Relaxed structures: amorphous SiO2/HfO2 with an oxide layer of 75% Yb and 25% Nb

Each slab has the added oxide between SiO2 below and HfO2 above. Learned potentials melted, quenched and relaxed it. DFT then relaxed only its middle, for up to 12 steps.

A slab (Hf24Nb2O110Si24Yb6), relaxed in r2SCAN:
166
Lattice="10.5 0 0 0 10.5 0 0 0 29" pbc="T T F"
O 3.696 0.195 5.235
O 1.957 2.213 5.273
O 0.95 10.071 5.322
O 6.264 9.827 5.435
O 7.103 7.134 5.608
O 8.821 9.131 5.618
Si 2.177 0.62 5.695
O 6.562 4.452 5.703
O 9.173 5.46 5.699
O 1.336 4.87 5.789
O 0.394 7.495 5.95
O 3.919 3.954 6.047
Si 5.102 0.3 6.091
Si 2.313 3.588 6.139
Si 7.601 5.665 6.145
Si 7.304 8.705 6.063
Si 10.387 9.056 6.106
O 5.554 1.892 6.211
Si 0.138 5.901 6.3
Si 5.445 3.518 6.505
O 2.238 0.575 7.303
O 10.259 9.547 7.649
O 4.855 10.169 7.576
O 2.057 3.175 7.686
O 6.982 8.707 7.676
O 7.612 5.646 7.768
O 0.058 5.784 7.914
O 5.776 3.847 8.095
Si 1.889 1.726 8.371
Si 5.565 8.991 8.441
O 4.657 7.613 8.481
O 0.335 1.472 8.767
Si 6.919 4.729 8.899
Si 10.296 10.442 8.977
O 8.689 0.104 9.28
Si 0.163 5.869 9.508
O 2.949 1.64 9.594
O 7.888 3.688 9.707
O 5.997 9.825 9.776
O 3.616 5.492 9.876
O 6.177 5.793 9.869
Si 4.773 6.638 9.868
O 1.173 4.703 9.972
O 0.693 7.3 10.039
O 9.266 5.675 10.336
O 0.506 9.799 10.295
Si 7.506 10.225 10.291
Si 2.52 4.824 10.857
Si 8.66 4.309 10.993
O 7.899 8.79 10.963
O 4.659 7.603 11.125
Si 3.424 1.888 11.151
Si 0.684 8.446 11.173
O 7.381 0.947 11.323
O 5.045 2.024 11.43
O 2.864 3.387 11.514
O 9.927 3.67 11.816
O 2.927 0.652 12.02
O 7.47 4.449 12.115
O 2.204 5.786 12.124
Yb 3.968 9.299 12.129
O 1.945 8.414 12.16
Si 6.159 1.282 12.365
Si 8.335 8.31 12.399
O 10.004 8.269 12.358
O 7.863 6.837 12.779
O 5.644 10.312 12.927
Si 10.272 3.671 13.401
Si 7.708 5.38 13.406
O 6.742 1.874 13.746
Nb 2.507 6.859 13.698
O 8.098 9.26 13.66
O 10.208 2.099 13.776
O 9.138 4.776 14.02
O 3.704 8.222 14.021
O 1.034 4.275 14.275
O 3.497 5.513 14.586
O 6.715 5.468 14.655
Yb 10.069 8.857 14.668
Yb 6.736 0.072 14.842
O 3.763 2.108 14.922
O 0.98 7.107 14.869
O 1.122 10.383 15.14
Hf 2.877 3.77 15.28
Nb 10.145 1.433 15.579
O 8.931 10.491 15.641
O 8.948 7.379 15.713
O 4.742 10.109 15.732
Hf 2.967 0.501 15.782
Yb 10.117 5.666 15.84
O 8.882 2.764 15.964
O 1.454 2.357 16.059
Si 6.377 5.229 16.219
O 5.281 4.046 16.264
O 6.079 6.587 17.131
O 7.621 4.761 17.228
Yb 4.836 8.501 17.248
O 2.979 4.084 17.34
O 6.816 9.497 17.362
O 2.813 9.572 17.402
O 10.323 4.125 17.645
O 10.373 9.293 17.636
O 3.271 1.531 17.658
O 6.711 1.884 17.697
O 0.006 6.699 17.71
O 3.144 6.977 17.692
Yb 8.518 8.217 17.664
O 10.233 1.552 17.77
Hf 4.899 2.799 17.828
Hf 8.535 2.934 17.987
Hf 1.436 2.881 18.091
Hf 1.482 8.145 18.125
O 5.098 4.348 19.028
Hf 6.737 0.223 19.07
Hf 3.341 5.615 19.118
O 4.933 9.638 19.101
Hf 10.184 0.113 19.236
Hf 3.229 0.182 19.243
Hf 6.781 5.642 19.168
Hf 10.279 5.44 19.255
O 1.587 4.385 19.445
O 8.439 9.643 19.372
O 8.481 4.326 19.487
O 8.395 6.879 19.461
O 1.526 1.597 19.643
O 4.938 1.633 19.62
O 8.494 1.617 19.612
O 1.506 9.542 19.597
O 5.052 6.774 19.663
O 1.526 6.861 19.709
O 3.242 0.466 21.285
O 6.747 0.466 21.286
O 10.245 0.465 21.287
O 3.25 5.716 21.286
O 6.751 5.716 21.282
O 10.247 5.715 21.285
O 3.251 2.993 21.486
O 6.752 2.994 21.483
O 10.25 2.994 21.484
O 3.25 8.245 21.48
O 6.748 8.244 21.477
O 10.25 8.243 21.48
Hf 1.499 1.882 21.771
Hf 5.002 1.883 21.77
Hf 8.5 1.881 21.772
Hf 1.5 7.132 21.767
Hf 4.999 7.132 21.765
Hf 8.499 7.132 21.765
Hf 3.251 4.467 22.872
Hf 6.752 4.471 22.87
Hf 10.25 4.467 22.872
Hf 3.248 9.719 22.87
Hf 6.748 9.716 22.869
Hf 10.248 9.718 22.87
O 1.497 0.513 23.244
O 4.996 0.514 23.242
O 8.498 0.514 23.247
O 1.5 5.763 23.24
O 5.002 5.764 23.239
O 8.499 5.767 23.243
O 1.499 3.321 23.3
O 5.003 3.324 23.297
O 8.501 3.324 23.297
O 1.498 8.572 23.292
O 4.999 8.572 23.293
O 8.497 8.573 23.289

A slab (Hf24Nb2O110Si24Yb6), relaxed in r2SCAN:
166
Lattice="10.5 0 0 0 10.5 0 0 0 29" pbc="T T F"
O 6.327 1.685 5.138
O 8.274 3.358 5.056
O 5.627 4.313 5.372
O 10.084 5.055 5.466
O 4.597 10.316 5.498
O 1.891 0.118 5.597
Si 6.782 3.162 5.628
O 0.167 2.249 5.771
Si 9.652 3.538 5.912
O 1.067 7.062 5.918
O 9.02 7.674 5.938
O 9.786 10.264 5.897
O 7.184 9.766 6
Si 5.993 0.391 6.066
O 3.271 8.268 6.138
O 3.303 5.57 6.213
Si 3.222 9.884 6.218
Si 0.534 0.724 6.3
Si 10.114 6.482 6.276
Si 8.67 9.215 6.428
Si 4.653 4.762 6.637
Si 2.508 6.942 6.63
O 6.888 3.154 7.256
O 4.352 3.371 7.474
O 9.363 3.619 7.496
O 5.704 0.952 7.589
O 5.41 5.811 7.603
O 3.261 10.345 7.77
O 0.81 0.624 7.93
O 9.987 6.098 7.868
O 8.748 9.251 8.05
Si 5.638 2.513 8.063
O 2.224 7.022 8.222
Si 9.175 4.836 8.534
O 6.569 7.898 8.548
Si 2.168 0.381 8.819
O 7.698 5.417 8.798
Si 6.348 6.304 8.803
Si 7.768 8.817 9.24
O 1.888 9.48 9.628
O 5.767 2.687 9.662
Si 2.059 7.85 9.653
O 2.595 1.555 9.827
O 9.755 4.474 9.966
O 7.399 10.191 10.046
O 5.466 5.954 10.113
O 0.85 7.211 10.432
O 8.446 7.882 10.426
O 3.453 7.591 10.522
Si 4.18 6.273 11.06
Si 5.709 2.65 11.267
O 3.124 5.045 11.258
Yb 10.056 5.978 11.315
Si 2.756 1.776 11.415
Si 7.509 0.09 11.631
O 6.409 1.304 11.843
O 4.184 2.48 11.786
O 1.755 2.884 12.024
O 6.328 3.979 11.982
Si 8.114 7.892 12.051
O 2.765 0.354 12.185
O 7.581 6.341 12.211
O 8.726 0.701 12.437
Si 2.159 4.437 12.441
O 7.106 9.113 12.351
O 4.958 6.352 12.495
O 0.873 5.297 12.728
Si 6.299 5.456 12.72
O 9.541 7.823 12.786
Si 2.963 10.179 13.647
O 3.042 4.271 13.849
Yb 7.724 1.889 13.994
O 4.334 9.493 14.031
O 8.955 3.676 14.082
O 1.631 9.46 14.189
O 5.622 2.297 14.263
O 6.433 5.237 14.288
Hf 0.243 7.774 14.506
Nb 3.888 2.66 14.558
O 2.839 0.998 14.737
O 1.794 6.857 15.034
O 7.388 10.428 15.034
O 9.558 6.247 15.19
Yb 5.847 9.151 15.465
Nb 9.282 4.474 15.708
Si 6.234 5.785 15.822
O 10.332 9.186 15.851
O 6.804 7.324 16.013
O 8.034 2.303 16.128
O 0.6 3.974 16.165
Yb 2.579 5.327 16.155
O 4.681 5.795 16.188
Hf 1.495 10.441 16.197
O 3.817 3.119 16.281
Yb 8.772 0.251 16.573
O 0.135 1.279 16.562
O 7.35 4.832 16.6
O 5.913 9.346 17.641
O 2.518 1.173 17.653
O 1.799 6.417 17.843
O 1.769 9.25 17.775
Hf 7.293 2.939 17.928
O 9.283 3.844 17.926
Hf 0.571 2.779 18.049
O 9.304 6.598 18.017
O 5.507 3.969 18.118
Yb 7.507 7.867 18.133
O 9.226 9.207 18.11
O 2.291 3.846 18.152
O 5.8 1.492 18.258
Hf 4.008 2.568 18.416
Hf 0.409 7.732 18.414
O 8.4 1.271 18.538
O 0.517 1.138 19.375
Hf 5.519 10.281 19.43
Hf 9.17 5.215 19.527
O 3.941 6.321 19.538
O 7.223 6.333 19.51
Hf 2.259 10.413 19.453
Hf 5.536 5.244 19.641
Hf 2.205 5.344 19.572
Hf 9.332 10.468 19.646
O 3.865 1.121 19.808
O 7.51 3.8 19.917
O 0.37 3.866 19.909
O 3.905 9.162 19.929
O 0.422 6.43 19.964
O 0.49 9.12 20.023
O 7.367 9.354 19.969
O 3.906 3.808 20.079
O 2.167 5.024 21.648
O 5.669 5.028 21.649
O 2.167 10.273 21.643
O 5.668 10.276 21.645
O 9.159 10.277 21.645
O 9.16 5.029 21.65
O 2.171 2.498 21.839
O 5.672 2.5 21.845
O 9.17 2.501 21.843
O 2.17 7.747 21.841
O 5.67 7.749 21.845
O 9.169 7.75 21.843
Hf 0.421 3.613 22.131
Hf 3.921 3.613 22.13
Hf 7.42 3.618 22.134
Hf 0.42 8.861 22.127
Hf 3.922 8.862 22.128
Hf 7.419 8.867 22.131
Hf 2.171 1.026 23.226
Hf 5.671 1.027 23.23
Hf 9.169 1.028 23.229
Hf 2.17 6.276 23.231
Hf 5.671 6.277 23.235
Hf 9.169 6.278 23.234
O 0.419 4.982 23.602
O 3.92 4.982 23.604
O 7.418 4.984 23.612
O 0.418 10.232 23.596
O 3.919 10.231 23.599
O 7.418 10.233 23.606
O 0.422 2.173 23.655
O 3.92 2.172 23.656
O 7.421 2.175 23.657
O 0.421 7.424 23.656
O 3.919 7.424 23.658
O 7.421 7.426 23.659

A slab (Hf24Nb2O110Si24Yb6), relaxed in r2SCAN:
166
Lattice="10.5 0 0 0 10.5 0 0 0 30" pbc="T T F"
O 10.432 10.447 5.384
O 2.629 0.649 5.485
O 0.204 5.222 5.482
O 7.85 9.579 5.508
O 2.8 4.302 5.602
O 0.784 2.546 5.663
O 5.471 4.987 5.714
O 8.093 5.905 5.673
O 9.876 7.841 5.836
O 6.049 7.687 5.867
O 5.212 10.276 5.881
Si 1.084 0.961 5.966
Si 1.238 4.073 6.064
Si 9.383 9.387 6.077
O 4.524 2.376 6.198
Si 6.55 6.152 6.18
Si 9.622 6.257 6.183
Si 4.257 4.004 6.297
Si 6.425 9.243 6.265
Si 4.026 0.804 6.354
O 1.032 0.646 7.554
O 1.184 4.244 7.675
O 9.28 9.691 7.683
O 6.723 6.075 7.775
O 9.85 6.064 7.801
O 3.598 0.367 7.887
O 4.113 4.438 7.855
O 6.734 9.429 7.867
Si 8.024 10.09 8.631
Si 2.177 0.593 8.676
O 7.815 1.216 8.721
Si 0.467 5.274 8.695
O 5.628 2.714 9.001
Si 4.692 4.016 9.285
Si 6.717 6.197 9.389
O 1.484 6.299 9.392
O 8.039 3.583 9.454
Si 7.07 2.312 9.624
O 2.335 1.847 9.693
O 1.938 9.877 9.686
O 6.035 7.608 9.811
O 10.338 4.516 9.958
O 5.732 5.041 9.985
O 8.25 9.455 10.086
O 8.109 5.987 10.227
O 3.475 3.925 10.366
Si 8.818 4.53 10.49
O 3.703 6.632 10.534
Si 2.121 6.617 10.829
Si 4.841 7.728 10.882
Si 2.674 2.669 11.049
O 4.144 9.181 10.987
O 6.849 1.975 11.168
Si 2.521 9.484 11.152
O 1.765 8.08 11.363
O 9.589 0.768 11.474
Si 8.771 9.863 11.546
O 1.353 2.705 12.004
O 8.884 3.898 11.989
O 1.691 5.712 12.131
O 9.753 8.731 12.145
O 3.806 2.258 12.199
O 5.449 7.249 12.308
O 2.26 10.455 12.388
O 7.474 9.937 12.55
Hf 9.871 2.273 12.634
Yb 5.771 2.884 12.652
Si 5.028 6.35 13.55
O 5.355 4.76 13.665
Si 1.83 6.289 13.669
Si 10.109 8.287 13.651
Si 7.277 0.367 13.845
Yb 2.537 1.418 13.787
O 8.407 1.538 13.859
O 3.439 6.472 13.934
O 1.148 7.759 13.881
O 5.861 1.248 13.979
O 9.176 7.144 14.22
O 0.539 1.932 14.349
O 9.994 9.643 14.618
O 1.085 5.335 14.757
O 5.97 6.907 14.772
O 7.152 9.985 15.237
O 2.143 0.155 15.675
O 2.804 2.976 15.949
Yb 0.701 3.527 15.868
Nb 0.243 0.269 15.959
Yb 9.884 6.428 16.012
Yb 5.482 5.092 16.056
Hf 6.087 8.375 16.147
Yb 6.112 1.302 16.241
O 6.644 3.357 16.174
O 9.308 4.44 16.415
O 4.811 9.927 16.395
O 4.367 7.147 16.634
O 7.999 7.477 16.68
O 10.053 1.799 16.817
O 0.963 7.265 17.319
Hf 3.256 10.466 17.507
O 4.534 1.712 17.621
O 0.209 9.86 17.611
O 4.144 4.832 17.725
Hf 7.96 3.566 17.784
O 1.529 4.623 17.81
Hf 2.912 6.596 17.831
O 6.706 5.377 17.852
O 7.219 1.57 18.009
Hf 3.045 3.14 18.023
O 1.908 1.42 18.075
O 6.242 8.362 18.183
O 2.876 8.651 18.403
Nb 7.891 7.131 18.584
O 9.157 5.638 18.712
Hf 0.673 8.424 19.039
O 9.614 3.056 19.102
Hf 0.376 1.484 19.331
O 9.194 8.287 19.256
O 4.166 0.041 19.373
Hf 0.279 4.769 19.442
Hf 5.717 1.607 19.477
Hf 5.394 4.95 19.529
O 4.168 6.716 19.463
O 6.785 3.452 19.566
Hf 4.854 8.669 19.578
O 4.263 3.209 19.705
O 1.359 6.597 19.816
O 1.54 3.084 19.907
O 1.119 10.171 20.03
O 6.565 10.301 20.037
O 6.825 6.636 20.132
O 0.247 4.901 21.519
O 5.391 8.459 21.471
O 0.17 1.458 21.56
O 5.419 5.125 21.579
O 5.54 1.475 21.742
O 2.806 4.978 21.744
O 0.263 8.319 21.674
O 2.728 8.44 21.685
O 2.746 1.322 21.83
Hf 1.906 3.186 21.972
O 8.001 4.679 22.034
Hf 1.699 6.641 21.991
Hf 6.732 10.135 21.978
Hf 1.617 10.137 22.055
Hf 6.942 6.505 22.161
O 7.977 8.531 22.205
O 8.051 1.047 22.63
Hf 6.853 2.984 23.12
Hf 4.216 8.413 23.099
Hf 9.58 4.864 23.218
Hf 4.335 5.114 23.253
Hf 9.638 8.206 23.256
Hf 4.268 1.227 23.352
Hf 9.813 1.527 23.351
O 3.492 3.191 23.422
O 0.576 3.19 23.498
O 5.564 6.943 23.535
O 5.511 9.95 23.548
O 0.386 6.617 23.56
O 3.072 6.731 23.589
O 8.445 6.557 23.679
O 2.961 10.074 23.661
O 10.484 10.101 23.704
O 6.024 4.47 24.04
O 8.663 3.137 24.06
O 5.793 1.917 24.36

A slab (Hf24Nb2O110Si24Yb6), relaxed in r2SCAN:
166
Lattice="10.5 0 0 0 10.5 0 0 0 29" pbc="T T F"
O 8.019 7.15 5.052
O 6.321 9.27 5.158
O 5.318 6.712 5.304
O 4.869 4.063 5.445
O 8.17 0.663 5.508
Si 6.573 7.713 5.63
O 5.598 1.404 5.679
O 0.346 6.641 5.7
Si 6.651 0.181 5.944
O 3.066 2.214 5.858
Si 4.449 5.534 6.045
O 2.818 5.676 5.951
O 0.367 1.914 6.096
Si 9.285 6.987 6.091
Si 4.62 2.615 6.177
O 8.524 3.012 6.277
Si 9.27 1.555 6.373
O 1.88 10.378 6.423
Si 1.857 1.486 6.655
Si 1.638 6.504 6.701
O 9.398 8.479 6.743
O 8.886 5.684 6.973
O 2.342 7.92 7.021
O 6.735 7.722 7.25
Si 8.494 4.187 7.389
O 6.513 10.289 7.543
O 4.791 5.529 7.64
O 9.37 0.597 7.696
Si 1.972 9.331 7.656
O 4.869 2.918 7.779
Si 9.541 9.507 7.999
O 7.057 4.287 8.09
O 2.27 1.735 8.243
O 1.124 5.967 8.168
O 9.59 3.572 8.417
Si 5.484 4.293 8.434
Si 6.81 8.898 8.36
O 0.569 9.319 8.492
O 3.149 9.835 8.648
O 8.312 9.037 8.996
O 5.619 8.841 9.478
Si 2.887 1.442 9.719
Si 1.046 6.112 9.777
Si 4.228 9.576 9.865
O 5.363 4.27 10.006
O 4.37 0.717 10.116
O 2.374 5.248 10.258
O 1.425 7.597 10.29
O 10.164 5.594 10.375
O 1.66 0.786 10.549
O 3.34 2.805 10.549
Yb 9.44 3.677 10.464
O 3.527 8.866 11.12
O 7.472 2.116 11.172
Si 2.369 3.964 11.178
O 0.885 3.329 11.288
Hf 5.713 2.881 11.355
Si 2.113 8.166 11.644
Si 1.051 0.449 12.006
O 1.103 9.361 12.178
O 6.592 4.364 12.315
O 10.208 1.288 12.387
O 2.743 4.119 12.756
O 2.335 7.102 12.79
O 9.181 3.857 12.866
O 2.095 1.115 13.141
Yb 8.211 1.584 13.196
O 5.321 1.994 13.185
Yb 0.845 3.131 13.434
Si 7.734 4.458 13.421
O 5.09 6.49 13.934
Yb 3.188 5.803 14.151
O 7.709 5.913 14.193
O 8.794 10.482 14.328
Si 2.385 0.406 14.642
O 7.522 3.327 14.614
Si 6.368 6.855 14.78
O 3.654 9.957 14.808
Nb 4.712 2.339 14.967
O 1.161 4.465 15.039
O 6.516 8.427 15.009
O 0.953 10.324 15.035
O 4.537 4.087 15.219
O 2.837 1.815 15.407
Si 9.868 10.408 15.512
O 2.275 6.545 16.093
Yb 5.2 9.563 16.14
O 5.82 1.307 16.166
O 9.808 1.355 16.292
Yb 7.985 4.743 16.288
Si 1.015 5.495 16.267
O 9.935 5.964 16.338
O 6.412 6.181 16.305
O 9.667 9.143 16.501
Hf 9.393 7.568 17.623
O 7.503 3.3 17.739
O 4.501 8.123 17.746
O 1.367 5.103 17.831
O 7.478 8.402 17.841
O 4.339 0.248 18.016
O 1.144 2.595 18.115
O 4.302 2.757 18.09
O 1.151 0.142 18.212
O 7.928 0.618 18.248
O 4.445 5.601 18.199
O 8.056 5.874 18.207
Hf 2.747 6.799 18.244
O 0.884 7.714 18.166
Hf 9.91 1.368 18.276
Hf 6.211 1.744 18.302
Hf 6.146 6.844 18.342
Nb 2.734 1.597 18.593
O 9.593 3.014 19.421
O 9.461 8.344 19.514
Hf 0.884 4.172 19.594
Hf 4.455 4.189 19.616
Hf 7.983 4.321 19.574
Hf 0.864 9.209 19.594
Hf 4.441 9.412 19.575
Hf 7.79 9.542 19.553
O 2.751 8.287 19.695
O 6.193 3.063 19.834
O 6.092 8.272 19.865
O 9.76 0.237 20.027
O 6.085 0.348 19.977
O 2.705 2.977 19.987
O 2.608 5.55 19.998
O 6.21 5.56 20.018
O 2.807 0.339 20.09
O 9.791 5.396 20.087
O 0.943 4.377 21.694
O 4.438 4.378 21.697
O 7.948 4.381 21.696
O 0.938 9.628 21.689
O 4.448 9.629 21.69
O 7.943 9.63 21.689
O 0.947 1.656 21.877
O 4.441 1.657 21.882
O 7.944 1.656 21.883
O 0.944 6.902 21.887
O 4.443 6.904 21.884
O 7.941 6.905 21.885
Hf 2.693 0.539 22.168
Hf 6.193 0.539 22.17
Hf 9.695 0.537 22.169
Hf 2.693 5.785 22.179
Hf 6.192 5.789 22.176
Hf 9.692 5.786 22.179
Hf 0.946 3.121 23.275
Hf 4.442 3.121 23.277
Hf 7.946 3.122 23.276
Hf 0.943 8.372 23.274
Hf 4.444 8.373 23.273
Hf 7.943 8.376 23.274
O 6.193 4.415 23.647
O 2.691 9.663 23.636
O 6.195 9.668 23.645
O 9.692 9.666 23.644
O 2.693 1.969 23.702
O 6.193 1.975 23.698
O 9.697 1.972 23.696
O 2.689 4.412 23.653
O 9.698 4.414 23.653
O 2.695 7.222 23.705
O 6.192 7.225 23.702
O 9.691 7.224 23.702

A slab (Hf24Nb2O110Si24Yb6), relaxed in r2SCAN:
166
Lattice="10.5 0 0 0 10.5 0 0 0 29" pbc="T T F"
O 5.676 0.878 5.039
O 5.989 3.707 5.172
O 4.788 8.552 5.255
O 7.83 5.786 5.447
O 5.156 6.067 5.802
Si 5.959 2.256 5.922
Si 6.423 5.077 5.948
O -0.001 6.681 5.894
O 2.629 6.923 5.934
Si 5.198 10.013 5.858
Si 4.192 7.309 6.161
O 2.158 2.069 6.316
O 1.403 4.589 6.311
Si 8.938 6.659 6.302
O 8.448 8.192 6.295
O 8.978 0.225 6.53
O 7.445 2.252 6.545
O 3.774 10.405 6.528
Si 1.363 6.176 6.634
O 10.113 2.678 6.837
O 6.44 9.789 6.88
O 4.737 2.256 7.022
Si 1.163 3.161 6.998
Si 3.377 1.341 7.112
Si 8.837 1.728 7.142
Si 8.029 9.513 7.088
O 6.666 4.734 7.542
O 8.926 6.031 7.812
O 4.245 7.67 7.759
O 1.363 6.406 8.262
O 6.693 7.176 8.383
Si 7.486 5.762 8.496
O 2.813 1.052 8.609
O 1.645 3.34 8.553
O 8.643 1.626 8.75
O 8.263 9.516 8.698
Si 5.213 7.354 8.999
Si 2.329 2.289 9.595
Si 8.629 0.275 9.654
Si 1.153 6.485 9.843
O 4.778 8.656 9.932
O 7.719 5.225 9.994
O 4.968 6.112 10.017
O 10.324 7.439 10.095
O 2.463 7.319 10.319
O 3.479 2.979 10.476
O 10.017 10.494 10.46
O 1.253 1.848 10.718
O 0.991 5.148 10.691
O 7.541 0.435 10.858
Si 3.541 8.317 10.934
Si 9.633 7.57 11.535
O 8.228 8.413 11.546
Si 0.158 1.005 11.577
Si 7.773 5.276 11.632
O 2.674 9.487 11.626
Si 4.995 6.126 11.672
O 9.181 6.064 12.044
Si 7.387 9.752 12.015
Si 3.768 3.313 12.062
O 6.527 6.175 12.142
O 9.697 2.116 12.175
Yb 0.288 3.945 12.225
O 4.181 4.884 12.171
O 4.285 7.524 12.191
O 7.84 3.867 12.335
O 5.85 9.915 12.373
O 5.019 2.447 12.531
O 0.281 8.162 12.547
O 0.811 0.181 12.823
Si 1.513 9.229 12.782
Yb 7.005 1.997 12.915
O 2.366 3.364 12.964
O 8.217 10.26 13.334
Yb 4.649 9.224 13.973
O 2.369 8.797 14.068
O 0.152 4.486 14.301
O 6.399 8.271 14.536
O 3.888 0.788 14.646
Hf 8.168 8.755 14.748
O 3.321 6.191 14.829
O 6.38 1.746 14.895
Yb 2.5 4.31 15.006
O 9.138 6.971 14.965
Si 4.878 1.887 15.422
O 4.371 3.459 15.558
Nb 9.873 5.459 15.71
Hf 2.497 7.588 15.85
Yb 2.477 0.539 16.232
O 8.418 4.184 16.244
O 1.136 5.964 16.229
O 4.102 8.871 16.168
O 1.24 9.191 16.406
O 8.215 9.44 16.477
O 1.595 2.685 16.578
O 4.444 1.5 16.993
Yb 4.726 3.557 17.949
O 9.938 5.089 17.933
O 2.773 7.493 17.917
O 6.403 5.005 18.022
O 6.398 7.708 18.021
Nb 8.069 3.932 18.116
O 2.835 4.634 18.142
O 9.801 7.744 18.116
Hf 4.672 8.813 18.142
Hf 1.023 3.677 18.24
O 6.255 10.148 18.204
O 2.816 10.175 18.198
O 9.965 10.251 18.244
Hf 1.012 8.868 18.393
Hf 8.08 8.992 18.366
O 6.873 2.47 18.459
O 9.552 2.676 18.671
O 1.377 2.106 19.416
Hf 6.185 0.961 19.62
O 4.488 2.165 19.601
Hf 2.882 6.15 19.566
Hf 6.299 6.353 19.581
Hf 9.861 6.38 19.627
Hf 2.964 0.915 19.734
Hf 10.035 1.009 19.669
O 4.538 7.436 19.68
O 1.147 7.381 19.843
O 8.177 4.886 19.948
O 8.077 7.468 19.901
O 8.112 0.004 20.019
O 1.056 4.862 20.056
O 4.647 4.966 20.076
O 4.6 10.121 20.115
O 1.134 10.167 20.154
O 2.865 0.83 21.738
O 6.364 0.834 21.739
O 9.857 0.835 21.739
O 2.866 6.08 21.737
O 6.363 6.083 21.737
O 9.857 6.084 21.738
O 2.869 3.554 21.929
O 6.37 3.557 21.935
O 9.869 3.559 21.935
O 2.87 8.805 21.93
O 6.37 8.808 21.935
O 9.868 8.809 21.935
Hf 1.119 4.671 22.221
Hf 4.619 4.672 22.222
Hf 8.118 4.674 22.224
Hf 1.12 9.921 22.222
Hf 4.62 9.922 22.223
Hf 8.118 9.925 22.226
Hf 2.869 2.085 23.322
Hf 6.369 2.087 23.325
Hf 9.868 2.088 23.324
Hf 2.87 7.334 23.32
Hf 6.37 7.335 23.323
Hf 9.868 7.338 23.323
O 1.116 0.792 23.692
O 4.62 0.792 23.694
O 8.114 0.795 23.699
O 1.122 3.233 23.748
O 4.617 3.233 23.749
O 1.116 6.042 23.69
O 4.619 6.041 23.693
O 8.114 6.044 23.696
O 1.122 8.483 23.747
O 4.619 8.483 23.749
O 8.12 3.237 23.75
O 8.12 8.486 23.751
